Relaxed point defects in BaZrO3 (Pm-3m)

Each is one defect in a periodic cell, named by the atoms that it adds and removes. Nearby atoms may have rearranged, and its site needn't be the most stable one. Unless it was free, the lattice is the bulk crystal's, which may come from another functional.

One interstitial Zn atom (Ba12O36ZnZr12, charge +2), loosely relaxed in r2SCAN:
61
Lattice="4.2051 8.4101 4.2051 4.2051 4.2051 -8.4101 -4.2051 8.4101 -4.2051" pbc="T T T"
Zr 2.108 10.477 -10.476
Zr 2.112 14.753 -10.475
Ba -0.005 8.401 -8.396
O 2.11 10.556 -8.428
Ba -0.001 12.623 -8.434
O 2.091 14.682 -8.425
Ba 4.191 16.852 -8.409
O 4.204 10.499 -6.354
Zr -2.108 10.552 -6.352
O -0.001 6.336 -6.278
Zr 2.102 6.308 -6.311
O 4.207 6.281 -6.346
O 2.135 8.417 -6.322
O 0.012 10.508 -6.314
Zr 2.12 10.55 -6.335
O 2.131 12.624 -6.287
O 6.251 12.616 -6.32
O 0.012 14.684 -6.297
Zr 2.103 14.719 -6.31
O 4.195 14.753 -6.327
O 2.076 16.814 -6.337
O 4.196 18.932 -6.311
O -2.114 8.413 -6.209
Ba 0.009 4.244 -4.207
O 2.151 6.299 -4.204
O -2.121 6.424 -4.208
Zn -2.101 8.412 -4.21
Ba 0.527 8.427 -4.184
Ba 4.263 8.423 -4.2
O -2.081 10.4 -4.211
O 2.158 10.533 -4.204
O 6.254 10.494 -4.215
Ba 0.011 12.582 -4.21
Ba 4.15 12.605 -4.22
Ba 7.883 12.599 -4.227
O 6.262 14.732 -4.214
O 2.114 14.752 -4.197
O 2.095 18.882 -4.195
O -2.087 8.411 -2.209
O 2.114 4.19 -2.064
O 0.015 6.314 -2.12
Zr 2.13 6.283 -2.074
O 2.164 8.411 -2.098
O 0.017 10.508 -2.116
Zr 2.128 10.539 -2.068
O 4.207 10.528 -2.067
Zr 6.291 10.476 -2.082
O 2.116 12.634 -2.055
O 6.273 12.61 -2.098
O -0.015 14.725 -2.097
Zr 2.093 14.684 -2.147
Ba -0.002 4.169 -0.004
O 2.113 6.314 -0.008
Ba 0.021 8.42 -0.016
Ba 4.189 8.401 0.011
O 2.097 10.509 -0.001
O 2.093 4.188 2.047
Zr 2.078 6.282 2.06
Zr 2.075 10.538 2.066
O 4.191 10.509 2.113
O 2.094 12.633 2.054

One interstitial Zn atom (Ba12O36ZnZr12), loosely relaxed in r2SCAN:
61
Lattice="4.2051 8.4101 4.2051 4.2051 4.2051 -8.4101 -4.2051 8.4101 -4.2051" pbc="T T T"
O 2.119 8.465 -10.495
Zr 2.337 14.932 -10.274
Ba 0.012 8.424 -8.382
O -2.082 10.545 -8.361
O 2.067 10.544 -8.427
Ba -0.019 12.603 -8.38
O 2.211 14.88 -8.3
O 4.155 10.495 -6.369
O 0.05 6.341 -6.286
Zr 2.154 6.268 -6.342
O 2.122 8.4 -6.322
O 6.298 8.462 -6.312
Zr -2.133 10.474 -6.258
O -0.011 10.487 -6.294
Zr 2.075 10.501 -6.32
O 2.107 12.626 -6.312
O 0.004 14.722 -6.285
O 4.213 14.805 -6.274
O 4.196 18.908 -6.329
O 4.321 6.398 -6.158
Zr 2.118 14.734 -6.239
O 2.085 16.823 -6.161
Ba 7.852 12.064 -4.76
Ba 0.025 4.218 -4.199
O 2.122 6.285 -4.218
Ba 0.031 8.399 -4.232
Ba 4.172 8.414 -4.18
O 6.09 10.332 -4.171
O 2.123 10.513 -4.203
Ba 0.022 12.616 -4.242
Ba 4.171 12.616 -4.198
O 2.2 14.69 -4.189
O 6.317 14.702 -4.214
O -1.947 10.61 -4.09
Zn -3.285 9.292 -3.307
O 0.032 14.539 -2.323
O 2.09 4.195 -2.092
O -0.014 6.338 -2.145
Zr 2.093 6.295 -2.13
Zr -2.122 6.373 -2.124
O 2.095 8.42 -2.099
Zr 2.171 10.529 -2.087
Zr 6.302 10.492 -2.076
O 2.247 12.619 -2.13
O 6.292 12.598 -2.108
Zr 2.131 14.698 -2.107
O 2.095 16.803 -2.12
O 4.221 10.484 -2.007
O 0.109 10.676 -1.992
O -1.945 8.545 -1.948
O 2.038 6.285 -0.051
Ba -0.026 4.194 -0.028
Ba 0.008 8.389 0.008
Ba 4.21 8.414 -0.039
O 2.135 10.604 0.007
O 2.078 14.698 -0.01
Ba 0.103 12.648 0.102
O 1.908 8.462 1.899
Zr 2.004 6.272 2.004
Zr 2.094 10.54 2.092
O 4.199 10.5 2.111
